Relaxed structures: Pm-3m FeNi3(110) on Pm-3m RbMnF3(110)

3 cells of FeNi3(110) on 1 of RbMnF3(110), with [1-11] along [1-10]; the film is strained by −2.1% and −2.1% in the plane and +2.4% along its normal. The learned potential PET-MAD placed the film on the substrate, for up to three pairs of terminations. DFT then relaxed up to 6 Å on each side of the interface, with the rest of the substrate held and the rest of the film rigid, and the same atoms of each slab alone.

The interface (42 F, 15 Fe, 14 Mn, 45 Ni and 14 Rb atoms), relaxed in r2SCAN+rVV10:
130
Lattice="5.9398 0 0 0 8.4002 0 0 0 46.08" pbc="T T F"
F 4.706 4.201 6.523
F 4.706 8.398 6.523
Rb 3.166 2.102 7.515
Rb 3.166 6.302 7.517
Mn 5.925 0.001 7.921
F 0.223 2.102 7.872
Mn 5.925 4.201 7.921
F 0.222 6.302 7.871
F 1.594 0 9.046
F 1.594 4.199 9.047
F 4.467 0 9.304
F 4.467 4.2 9.305
Mn 2.959 0.001 10.616
F 2.938 2.102 10.607
Mn 2.959 4.201 10.616
F 2.938 6.302 10.607
Rb 0.013 2.1 10.658
Rb 0.013 6.301 10.659
F 1.485 0 12.03
F 4.455 0 12.03
F 1.485 4.2 12.03
F 4.455 4.2 12.03
Mn 0 0 13.514
F 0 2.1 13.514
Rb 2.97 2.1 13.514
Mn 0 4.2 13.514
F 0 6.3 13.514
Rb 2.97 6.3 13.514
F 1.485 0 14.999
F 4.455 0 14.999
F 1.485 4.2 14.999
F 4.455 4.2 14.999
Mn 2.97 0 16.484
Rb 0 2.1 16.484
F 2.97 2.1 16.484
Mn 2.97 4.2 16.484
Rb 0 6.3 16.484
F 2.97 6.3 16.484
F 1.485 0 17.969
F 4.455 0 17.969
F 1.485 4.2 17.969
F 4.455 4.2 17.969
Mn 0 0 19.454
F 0 2.1 19.454
Rb 2.97 2.1 19.454
Mn 0 4.2 19.454
F 0 6.3 19.454
Rb 2.97 6.3 19.454
F 1.485 0 20.939
F 4.455 0 20.939
F 1.485 4.2 20.939
F 4.455 4.2 20.939
F 2.969 2.038 22.378
Mn 2.99 4.158 22.426
F 2.973 6.322 22.355
Mn 2.969 8.388 22.386
Rb 5.937 2.181 22.472
Rb 5.926 6.152 22.476
F 1.479 4.126 23.729
F 4.519 0.036 23.811
F 4.351 4.13 23.994
F 1.447 8.393 24.071
Rb 2.809 6.157 25.069
Rb 2.904 2.166 25.261
F 5.803 6.218 25.444
Mn 5.821 8.252 25.381
F 0.126 1.731 26.165
F 1.597 4.236 26.446
F 4.013 8.179 26.406
Mn 5.537 4.655 26.746
Fe 0.102 1.973 28.145
Fe 2.12 4.774 28.244
Ni 4.064 3.351 28.339
Fe 4.122 7.666 28.257
Ni 2.1 0.612 28.414
Ni 0.202 6.318 28.392
Ni 0.128 4.103 29.407
Ni 4.106 5.521 29.373
Ni 4.099 1.314 29.522
Ni 2.087 2.704 29.498
Ni 2.162 6.912 29.495
Ni 0.138 8.364 29.521
Ni 2.118 4.814 30.721
Fe 2.122 0.613 30.79
Ni 0.126 2.038 30.75
Fe 4.093 3.431 30.762
Fe 0.139 6.207 30.763
Ni 4.114 7.6 30.755
Ni 4.102 1.318 32.03
Ni 2.117 2.724 32.024
Ni 0.141 4.12 32.007
Ni 4.093 5.514 32.005
Ni 2.118 6.907 32.024
Ni 0.137 8.318 32.03
Ni 2.118 0.616 33.284
Fe 0.141 2.019 33.273
Ni 4.1 3.42 33.277
Fe 2.117 4.816 33.274
Ni 0.135 6.213 33.277
Fe 4.096 7.614 33.276
Ni 4.098 1.317 34.534
Ni 2.118 2.716 34.534
Ni 0.138 4.117 34.534
Ni 4.098 5.517 34.534
Ni 2.118 6.917 34.534
Ni 0.138 8.317 34.534
Fe 2.118 0.617 35.802
Ni 0.138 2.017 35.802
Fe 4.098 3.417 35.802
Ni 2.118 4.817 35.802
Fe 0.138 6.217 35.802
Ni 4.098 7.617 35.802
Ni 4.098 1.317 37.071
Ni 2.118 2.716 37.071
Ni 0.138 4.117 37.071
Ni 4.098 5.517 37.071
Ni 2.118 6.917 37.071
Ni 0.138 8.317 37.071
Ni 2.118 0.617 38.339
Fe 0.138 2.017 38.339
Ni 4.098 3.417 38.339
Fe 2.118 4.817 38.339
Ni 0.138 6.217 38.339
Fe 4.098 7.617 38.339
Ni 4.098 1.317 39.607
Ni 2.118 2.716 39.607
Ni 0.138 4.117 39.607
Ni 4.098 5.517 39.607
Ni 2.118 6.917 39.607
Ni 0.138 8.317 39.607

The slab of Pm-3m RbMnF3(110) alone (42 F, 14 Mn and 14 Rb atoms), relaxed in r2SCAN+rVV10:
70
Lattice="5.9398 0 0 0 8.4002 0 0 0 33.6" pbc="T T F"
F 4.706 4.201 6.835
F 4.706 8.398 6.835
Rb 3.166 2.102 7.827
Rb 3.166 6.302 7.829
Mn 5.925 0.001 8.232
F 0.223 2.102 8.184
Mn 5.925 4.201 8.232
F 0.222 6.302 8.183
F 1.594 0 9.358
F 1.594 4.199 9.358
F 4.467 0 9.616
F 4.467 4.2 9.616
Mn 2.959 0.001 10.928
F 2.938 2.102 10.919
Mn 2.959 4.201 10.928
F 2.938 6.302 10.919
Rb 0.013 2.1 10.97
Rb 0.013 6.301 10.97
F 1.485 0 12.341
F 4.455 0 12.341
F 1.485 4.2 12.341
F 4.455 4.2 12.341
Mn 0 0 13.826
F 0 2.1 13.826
Rb 2.97 2.1 13.826
Mn 0 4.2 13.826
F 0 6.3 13.826
Rb 2.97 6.3 13.826
F 1.485 0 15.311
F 4.455 0 15.311
F 1.485 4.2 15.311
F 4.455 4.2 15.311
Mn 2.97 0 16.796
Rb 0 2.1 16.796
F 2.97 2.1 16.796
Mn 2.97 4.2 16.796
Rb 0 6.3 16.796
F 2.97 6.3 16.796
F 1.485 0 18.281
F 4.455 0 18.281
F 1.485 4.2 18.281
F 4.455 4.2 18.281
Mn 0 0 19.766
F 0 2.1 19.766
Rb 2.97 2.1 19.766
Mn 0 4.2 19.766
F 0 6.3 19.766
Rb 2.97 6.3 19.766
F 1.485 0 21.251
F 4.455 0 21.251
F 1.485 4.2 21.251
F 4.455 4.2 21.251
Rb 0 2.099 22.711
F 2.97 2.099 22.744
Mn 3 4.198 22.747
Rb 0 6.299 22.711
F 2.97 6.299 22.744
Mn 2.94 8.399 22.747
F 1.438 4.198 24.074
F 4.5 8.398 24.076
F 4.413 4.197 24.386
F 1.525 8.398 24.385
F 0 2.098 25.609
F 0 6.297 25.607
Mn 0.14 4.197 25.651
Mn 5.801 8.397 25.651
Rb 2.971 2.097 25.828
Rb 2.971 6.297 25.826
F 1.61 4.197 26.915
F 4.333 8.396 26.916

The strained slab of Pm-3m FeNi3(110) alone (15 Fe and 45 Ni atoms), relaxed in r2SCAN+rVV10:
60
Lattice="5.9398 0 0 0 8.4002 0 0 0 25.6" pbc="T T F"
Ni 2.084 0.585 7.223
Fe 0.104 1.985 7.196
Ni 4.064 3.385 7.223
Fe 2.084 4.785 7.196
Ni 0.104 6.185 7.223
Fe 4.064 7.585 7.196
Ni 4.067 1.282 8.342
Ni 2.08 2.688 8.342
Ni 0.107 4.083 8.342
Ni 4.06 5.488 8.342
Ni 2.087 6.883 8.342
Ni 0.1 8.288 8.342
Ni 0.104 1.985 9.637
Ni 2.084 4.785 9.637
Ni 4.064 7.585 9.637
Fe 2.084 0.586 9.651
Fe 4.064 3.385 9.651
Fe 0.104 6.186 9.651
Ni 4.064 1.285 10.912
Ni 2.083 2.686 10.912
Ni 0.104 4.085 10.912
Ni 4.063 5.486 10.912
Ni 2.084 6.885 10.912
Ni 0.103 8.286 10.912
Ni 2.083 0.586 12.176
Fe 0.103 1.986 12.178
Ni 4.063 3.386 12.176
Fe 2.083 4.786 12.178
Ni 0.103 6.186 12.176
Fe 4.063 7.586 12.178
Ni 4.063 1.286 13.434
Ni 2.083 2.686 13.434
Ni 0.103 4.086 13.434
Ni 4.063 5.486 13.434
Ni 2.083 6.886 13.434
Ni 0.103 8.286 13.434
Fe 2.083 0.586 14.703
Ni 0.103 1.986 14.703
Fe 4.063 3.386 14.703
Ni 2.083 4.786 14.703
Fe 0.103 6.186 14.703
Ni 4.063 7.586 14.703
Ni 4.063 1.286 15.971
Ni 2.083 2.686 15.971
Ni 0.103 4.086 15.971
Ni 4.063 5.486 15.971
Ni 2.083 6.886 15.971
Ni 0.103 8.286 15.971
Ni 2.083 0.586 17.239
Fe 0.103 1.986 17.239
Ni 4.063 3.386 17.239
Fe 2.083 4.786 17.239
Ni 0.103 6.186 17.239
Fe 4.063 7.586 17.239
Ni 4.063 1.286 18.508
Ni 2.083 2.686 18.508
Ni 0.103 4.086 18.508
Ni 4.063 5.486 18.508
Ni 2.083 6.886 18.508
Ni 0.103 8.286 18.508

The interface (42 F, 15 Fe, 14 Mn, 45 Ni and 14 Rb atoms), relaxed in r2SCAN+rVV10:
130
Lattice="5.9398 0 0 0 8.4002 0 0 0 46.08" pbc="T T F"
F 4.706 4.201 6.522
F 4.706 8.398 6.522
Rb 3.166 2.102 7.514
Rb 3.166 6.302 7.516
Mn 5.925 0.001 7.92
F 0.223 2.102 7.871
Mn 5.925 4.201 7.92
F 0.222 6.302 7.87
F 1.594 0 9.045
F 1.594 4.199 9.046
F 4.467 0 9.303
F 4.467 4.2 9.304
Mn 2.959 0.001 10.615
F 2.938 2.102 10.607
Mn 2.959 4.201 10.615
F 2.938 6.302 10.606
Rb 0.013 2.1 10.658
Rb 0.013 6.301 10.658
F 1.485 0 12.029
F 4.455 0 12.029
F 1.485 4.2 12.029
F 4.455 4.2 12.029
Mn 0 0 13.514
F 0 2.1 13.514
Rb 2.97 2.1 13.514
Mn 0 4.2 13.514
F 0 6.3 13.514
Rb 2.97 6.3 13.514
F 1.485 0 14.998
F 4.455 0 14.998
F 1.485 4.2 14.998
F 4.455 4.2 14.998
Mn 2.97 0 16.483
Rb 0 2.1 16.483
F 2.97 2.1 16.483
Mn 2.97 4.2 16.483
Rb 0 6.3 16.483
F 2.97 6.3 16.483
F 1.485 0 17.968
F 4.455 0 17.968
F 1.485 4.2 17.968
F 4.455 4.2 17.968
Mn 0 0 19.453
F 0 2.1 19.453
Rb 2.97 2.1 19.453
Mn 0 4.2 19.453
F 0 6.3 19.453
Rb 2.97 6.3 19.453
F 1.485 0 20.938
F 4.455 0 20.938
F 1.485 4.2 20.938
F 4.455 4.2 20.938
Mn 2.986 -0.001 22.431
Rb 0.016 2.096 22.41
F 2.95 2.101 22.39
Mn 2.986 4.201 22.42
Rb 0.017 6.311 22.409
F 2.951 6.301 22.387
F 4.582 0.007 23.791
F 4.583 4.209 23.779
F 1.54 4.2 23.999
F 1.538 8.395 24.01
Rb 2.98 2.091 25.25
F 0.068 6.305 25.346
Rb 2.99 6.286 25.26
F 0.08 2.107 25.358
Mn 0.016 4.212 25.432
Mn 0.011 0.009 25.479
F 4.175 4.152 26.373
F 4.14 8.38 26.38
Ni 0.18 2.318 28.225
Ni 0.183 6.506 28.226
Ni 2.077 0.844 28.277
Ni 4.1 3.716 28.251
Ni 2.07 5.06 28.281
Ni 4.083 7.902 28.256
Fe 0.131 0.185 29.373
Ni 4.11 1.605 29.444
Fe 2.127 2.977 29.395
Ni 0.134 4.396 29.435
Fe 4.106 5.804 29.402
Ni 2.123 7.162 29.443
Ni 2.126 0.886 30.707
Ni 0.147 2.279 30.693
Ni 4.102 3.694 30.698
Ni 2.128 5.078 30.724
Ni 0.141 6.49 30.704
Ni 4.111 7.886 30.696
Fe 4.108 1.587 31.941
Fe 0.144 4.384 31.938
Fe 2.129 7.184 31.941
Ni 0.149 0.185 31.951
Ni 2.124 2.982 31.956
Ni 4.108 5.786 31.96
Ni 2.13 0.882 33.21
Ni 0.146 2.286 33.207
Ni 4.109 3.683 33.211
Ni 2.128 5.084 33.213
Ni 0.149 6.485 33.208
Ni 4.108 7.887 33.21
Fe 0.149 0.185 34.463
Ni 4.109 1.585 34.463
Fe 2.129 2.985 34.463
Ni 0.149 4.385 34.463
Fe 4.109 5.785 34.463
Ni 2.129 7.185 34.463
Ni 2.129 0.884 35.731
Ni 0.149 2.284 35.731
Ni 4.109 3.685 35.731
Ni 2.129 5.085 35.731
Ni 0.149 6.485 35.731
Ni 4.109 7.885 35.731
Ni 0.149 0.185 36.999
Fe 4.109 1.585 36.999
Ni 2.129 2.985 36.999
Fe 0.149 4.385 36.999
Ni 4.109 5.785 36.999
Fe 2.129 7.185 36.999
Ni 2.129 0.884 38.268
Ni 0.149 2.284 38.268
Ni 4.109 3.685 38.268
Ni 2.129 5.085 38.268
Ni 0.149 6.485 38.268
Ni 4.109 7.885 38.268
Fe 0.149 0.185 39.536
Ni 4.109 1.585 39.536
Fe 2.129 2.985 39.536
Ni 0.149 4.385 39.536
Fe 4.109 5.785 39.536
Ni 2.129 7.185 39.536

The strained slab of Pm-3m FeNi3(110) alone (15 Fe and 45 Ni atoms), relaxed in r2SCAN+rVV10:
60
Lattice="5.9398 0 0 0 8.4002 0 0 0 25.6" pbc="T T F"
Ni 2.168 0.894 7.205
Ni 0.194 2.291 7.205
Ni 4.148 3.695 7.205
Ni 2.174 5.091 7.205
Ni 0.188 6.495 7.205
Ni 4.154 7.891 7.205
Fe 0.191 0.192 8.342
Fe 2.171 2.993 8.342
Fe 4.151 5.793 8.342
Ni 4.151 1.593 8.377
Ni 0.191 4.393 8.377
Ni 2.171 7.193 8.377
Ni 2.168 0.894 9.655
Ni 0.193 2.291 9.655
Ni 4.148 3.694 9.655
Ni 2.173 5.091 9.655
Ni 0.188 6.494 9.655
Ni 4.153 7.891 9.655
Ni 0.191 0.192 10.911
Fe 4.151 1.593 10.9
Ni 2.171 2.993 10.911
Fe 0.191 4.393 10.9
Ni 4.151 5.793 10.911
Fe 2.171 7.193 10.9
Ni 2.172 0.891 12.172
Ni 0.189 2.294 12.172
Ni 4.152 3.691 12.172
Ni 2.169 5.094 12.172
Ni 0.192 6.491 12.172
Ni 4.149 7.894 12.172
Fe 0.191 0.193 13.434
Ni 4.151 1.593 13.434
Fe 2.171 2.993 13.434
Ni 0.191 4.393 13.434
Fe 4.151 5.793 13.434
Ni 2.171 7.193 13.434
Ni 2.171 0.892 14.703
Ni 0.191 2.292 14.703
Ni 4.151 3.693 14.703
Ni 2.171 5.093 14.703
Ni 0.191 6.493 14.703
Ni 4.151 7.893 14.703
Ni 0.191 0.193 15.971
Fe 4.151 1.593 15.971
Ni 2.171 2.993 15.971
Fe 0.191 4.393 15.971
Ni 4.151 5.793 15.971
Fe 2.171 7.193 15.971
Ni 2.171 0.892 17.239
Ni 0.191 2.292 17.239
Ni 4.151 3.693 17.239
Ni 2.171 5.093 17.239
Ni 0.191 6.493 17.239
Ni 4.151 7.893 17.239
Fe 0.191 0.193 18.508
Ni 4.151 1.593 18.508
Fe 2.171 2.993 18.508
Ni 0.191 4.393 18.508
Fe 4.151 5.793 18.508
Ni 2.171 7.193 18.508
